Relaxed structures from a DFT study of a free-standing (112) film of 8 cation layers cut from tetragonal (P42/nmc) Hf0.5Zr0.5O2; indexed on a 3.6 × 3.6 × 5.2 Å cell, Hf and Zr in alternate planes, with 3 × (O replaced by 2 F) on each face per 37 Å² cell

They can include metastable forms, forms that only their symmetry keeps from distorting, and reference structures, such as a clean host or a free molecule. Many lattices were held, and may come from another functional. Learned potentials proposed many of the starting structures, and made any amorphous part.

A film (12 F, 8 Hf, 26 O and 8 Zr atoms), relaxed in r2SCAN+rVV10:
54
Lattice="5.0625 0 0 0 7.2434 0 0 0 30.6" pbc="T T F"
F 2.793 0.322 7.019
F 2.544 3.921 7.083
F 4.716 4.626 8.636
F 1.297 2.237 8.681
F 0.287 7.117 8.693
Zr 2.444 0.47 8.852
Hf 2.816 3.836 8.946
O 2.217 5.75 9.33
O 3.724 2.04 9.372
Zr 0.391 5.718 10.359
O 1.463 3.755 10.601
F 3.827 7.11 10.69
O 1.324 0.612 10.851
Hf 0.048 2.274 10.854
O 4.025 4.201 10.971
O 3.73 1.955 12.293
O 1.114 5.698 12.295
Zr 2.562 4.076 12.524
Hf 2.416 0.404 12.642
O 1.22 2.394 12.773
O 3.513 5.972 12.946
O 3.853 3.829 14.145
O 1.166 0.248 14.25
Hf 5.016 5.821 14.266
O 3.712 0.676 14.542
Zr 0.016 2.224 14.466
O 1.348 4.319 14.527
O 4.081 5.597 16.042
O 1.329 2.165 16.066
Hf 2.586 4.166 16.167
Zr 2.62 0.576 16.275
O 3.87 2.593 16.398
O 1.589 6.078 16.498
O 4.22 0.438 17.493
O 1.366 3.964 17.855
Zr 0.168 5.968 17.965
Hf 0.016 2.299 18.08
O 1.481 0.712 18.324
O 3.925 4.357 18.314
O 3.659 2.088 19.6
F 3.858 6.555 19.688
Zr 2.492 4.081 19.754
O 1.281 5.819 19.877
O 1.122 2.584 20.011
Hf 2.233 0.664 20.232
O 3.893 4.281 21.198
O 0.517 0.593 21.39
Zr 4.873 2.521 21.72
Hf 4.982 5.929 21.709
F 2.89 1.87 21.937
F 1.227 4.247 21.903
F 3.025 6.677 21.869
F 0.071 2.482 23.581
F 0.081 5.966 23.575

A film (12 F, 8 Hf, 26 O and 8 Zr atoms), relaxed in r2SCAN+rVV10:
54
Lattice="5.0625 0 0 0 7.2434 0 0 0 30.6" pbc="T T F"
F 2.469 0.236 6.986
F 2.457 4.058 7.012
F 0.234 0.879 8.659
F 0.369 3.325 8.725
F 3.644 5.748 8.679
Zr 2.214 0.238 8.847
Hf 2.322 4.066 8.881
O 2.924 2.158 9.168
O 1.253 5.722 9.414
Hf 4.624 2.093 10.365
O 3.505 0.175 10.558
O 3.692 4.169 10.693
Zr 4.864 5.922 10.805
F 1.218 3.421 10.913
O 0.976 0.674 11.023
O 3.815 2.029 12.23
O 1.182 5.631 12.311
Hf 2.405 0.487 12.524
Zr 2.585 4.007 12.635
O 3.703 6.036 12.687
O 1.549 2.335 13.164
O 4.175 3.892 13.917
Hf 5.057 5.807 14.245
O 1.245 0.184 14.307
Zr 5.053 2.142 14.44
O 3.76 0.56 14.498
O 1.634 4.531 14.568
O 4.164 5.484 16.035
O 1.224 2.211 16.107
Zr 2.521 0.63 16.161
O 3.773 2.588 16.293
Hf 2.525 4.21 16.358
O 1.641 6.126 16.683
O 4.077 0.438 17.438
O 1.172 3.981 17.916
Zr 0.054 6.01 17.969
Hf 4.935 2.285 18.077
O 3.714 4.384 18.292
O 1.279 0.74 18.374
O 3.505 2.098 19.578
F 3.748 6.594 19.689
Zr 2.331 4.09 19.797
O 1.159 5.844 19.911
O 0.972 2.595 20.043
Hf 2.091 0.677 20.238
O 3.782 4.292 21.189
O 0.392 0.612 21.435
Hf 4.853 5.947 21.722
Zr 4.744 2.533 21.753
F 2.764 1.891 21.942
F 1.113 4.265 21.921
F 2.9 6.688 21.878
F 5.001 2.533 23.614
F 4.991 5.954 23.59

A film (12 F, 8 Hf, 26 O and 8 Zr atoms), relaxed in r2SCAN+rVV10:
54
Lattice="5.0625 0 0 0 7.2434 0 0 0 30.9" pbc="T T F"
F 2.759 0.394 7.021
F 2.679 3.84 7.069
F 1.551 2.12 8.691
F 4.855 4.477 8.705
F 4.857 6.953 8.75
Zr 2.852 0.413 8.89
Hf 2.928 3.796 8.931
O 2.25 5.734 9.214
O 3.931 2.067 9.488
Zr 0.526 5.688 10.394
O 1.631 3.737 10.607
O 1.468 0.582 10.773
Hf 0.26 2.265 10.93
F 3.897 6.981 10.934
O 4.198 4.208 11.117
O 1.445 5.721 12.186
O 3.993 1.851 12.428
Zr 2.72 4.126 12.577
Hf 2.54 0.323 12.665
O 1.441 2.392 12.792
O 3.668 5.942 13.219
O 1.137 0.24 14.114
Zr 0.086 2.212 14.378
O 3.674 3.661 14.393
O 1.162 4.333 14.587
Hf 4.985 5.966 14.731
O 3.763 0.688 14.822
O 1.232 2.083 16.077
Hf 2.454 4.049 16.168
O 3.695 5.681 16.312
Zr 2.617 0.56 16.522
O 1.144 6.352 16.506
O 3.669 2.531 16.785
O 1.137 4.073 17.68
O 3.973 0.379 18.107
Hf 0.008 2.449 18.234
Zr 0.189 5.889 18.321
O 1.462 0.918 18.47
O 3.977 4.294 18.712
O 1.665 5.806 19.782
Hf 2.792 0.507 19.968
F 1.367 3.032 19.965
O 3.999 2.19 20.126
O 4.161 6.277 20.292
Zr 3.057 4.326 20.505
O 1.399 0.703 21.41
O 4.781 4.28 21.685
Zr 0.321 2.357 22.01
Hf 0.396 6.217 21.968
F 2.326 3.061 22.149
F 4.083 0.651 22.21
F 2.323 5.536 22.195
F 0.147 6.173 23.829
F 0.231 2.375 23.879

A film (12 F, 8 Hf, 26 O and 8 Zr atoms), relaxed in r2SCAN+rVV10:
54
Lattice="5.0625 0 0 0 7.2434 0 0 0 30.6" pbc="T T F"
F 2.494 0.45 7.004
F 2.496 3.913 7.075
F 1.345 2.197 8.722
F 4.691 4.553 8.661
F 4.646 7.005 8.731
Zr 2.645 0.482 8.869
Hf 2.763 3.874 8.936
O 2.061 5.805 9.226
O 3.751 2.125 9.422
Zr 0.329 5.753 10.382
O 1.438 3.817 10.607
O 1.261 0.607 10.764
Hf 0.07 2.325 10.88
F 3.711 7.085 10.917
O 3.979 4.287 11.008
O 3.709 2.015 12.294
O 1.079 5.725 12.308
Zr 2.545 4.106 12.542
Hf 2.393 0.437 12.647
O 1.208 2.406 12.757
O 3.43 5.983 13.115
O 1.028 0.301 14.18
O 3.771 3.82 14.211
Hf 5.013 5.832 14.336
Zr 5.054 2.234 14.48
O 1.255 4.264 14.53
O 3.576 0.787 14.554
O 1.301 2.149 16.101
Hf 2.562 4.166 16.111
O 3.988 5.658 16.09
Zr 2.641 0.574 16.344
O 1.484 6.104 16.382
O 3.855 2.624 16.453
O 4.263 0.467 17.527
O 1.452 4.007 17.862
Zr 0.208 5.982 17.994
Hf 0.056 2.338 18.089
O 1.534 0.687 18.339
O 4.05 4.345 18.398
O 3.702 2.092 19.632
F 3.89 6.555 19.704
Zr 2.549 4.085 19.774
O 1.322 5.822 19.903
O 1.167 2.591 20.012
Hf 2.275 0.669 20.258
O 3.921 4.29 21.243
O 0.555 0.599 21.404
Zr 4.909 2.527 21.731
Hf 5.026 5.932 21.732
F 1.262 4.244 21.923
F 3.07 6.69 21.891
F 2.921 1.879 21.958
F 0.089 2.476 23.594
F 0.129 5.979 23.596

A film (12 F, 8 Hf, 26 O and 8 Zr atoms), relaxed in r2SCAN+rVV10:
54
Lattice="5.0625 0 0 0 7.2434 0 0 0 30.6" pbc="T T F"
F 2.626 0.317 7.009
F 2.662 4.055 7.007
F 0.397 0.913 8.645
F 0.545 3.346 8.714
F 3.8 5.791 8.68
Zr 2.386 0.265 8.872
Hf 2.501 4.103 8.871
O 3.092 2.193 9.201
O 1.397 5.745 9.359
Hf 4.814 2.122 10.345
O 3.705 0.201 10.592
O 3.862 4.211 10.7
Zr 0.026 5.95 10.83
F 1.366 3.479 10.899
O 1.178 0.697 10.972
O 1.529 5.688 12.203
O 4.076 2.106 12.266
Hf 2.595 0.449 12.514
Zr 2.748 4.047 12.608
O 3.993 6.022 12.74
O 1.741 2.318 13.073
O 1.333 0.162 14.15
O 4.013 3.926 14.229
Zr 0.119 2.215 14.258
O 3.842 0.638 14.501
O 1.457 4.366 14.508
Hf 0.039 5.865 14.491
O 1.057 1.999 16.045
Zr 2.534 0.549 16.125
O 3.792 5.765 16.07
Hf 2.495 4.192 16.257
O 3.572 2.48 16.424
O 1.248 6.206 16.385
O 0.915 4.043 17.483
O 3.76 0.376 17.842
Hf 4.942 2.345 17.951
Zr 0.029 5.915 18.058
O 1.203 0.77 18.298
O 3.627 4.3 18.289
O 1.465 5.738 19.589
Hf 2.621 0.457 19.717
F 1.195 2.941 19.681
O 3.808 2.176 19.834
O 3.986 6.206 19.99
Zr 2.877 4.272 20.216
O 1.234 0.656 21.171
O 4.608 4.22 21.374
Zr 0.13 2.299 21.729
Hf 0.249 6.15 21.661
F 3.891 0.584 21.874
F 2.13 3.019 21.866
F 2.177 5.472 21.936
F 5.049 6.119 23.523
F 5.044 2.328 23.593
